Relaxed point defects in Y3Pd2 (R-3)

Each is one defect in a periodic cell, named by the atoms that it adds and removes. Nearby atoms may have rearranged, and its site needn't be the most stable one. Unless it was free, the lattice is the bulk crystal's, which may come from another functional.

One interstitial H atom (HPd6Y9), relaxed in r2SCAN with the lattice free:
16
Lattice="4.4037 2.5424 -10.9401 -4.4036 2.5424 -10.9402 -0.0001 0 16.4103" pbc="T T T"
Y 0.017 5.073 -18.455
Y 1.167 3.318 -12.14
H 0.017 5.073 -11.269
Pd 1.951 2.956 -9.278
Y 0.017 5.073 -8.947
Pd -1.602 3.112 -7.078
Y 0.963 1.862 -6.67
Y 0.017 5.073 -5.489
Y -2.268 2.683 -4.239
Pd 0.884 2.722 -3.808
Pd -0.871 2.372 -1.608
Y 2.326 2.413 -1.2
Y -0.91 3.162 1.231
Pd 1.62 1.915 1.662
Pd -1.878 2.109 3.862
Y -1.174 1.747 6.701
